Relaxed crystal structures

U2PN5 (Cmc21), relaxed in r2SCAN:
{"group": "Cmc2_1", "cell": {"a": 14.527, "b": 5.324, "c": 5.075}, "sites": [["U", "8b", 0.1621, 0.2252, 0.25], ["P", "4a", 0, 0.6775, 0.2264], ["N", "8b", 0.093, 0.8288, 0.163], ["N", "8b", 0.2562, 0.0002, -0.0274], ["N", "4a", 0, 0.5962, 0.5525]]}
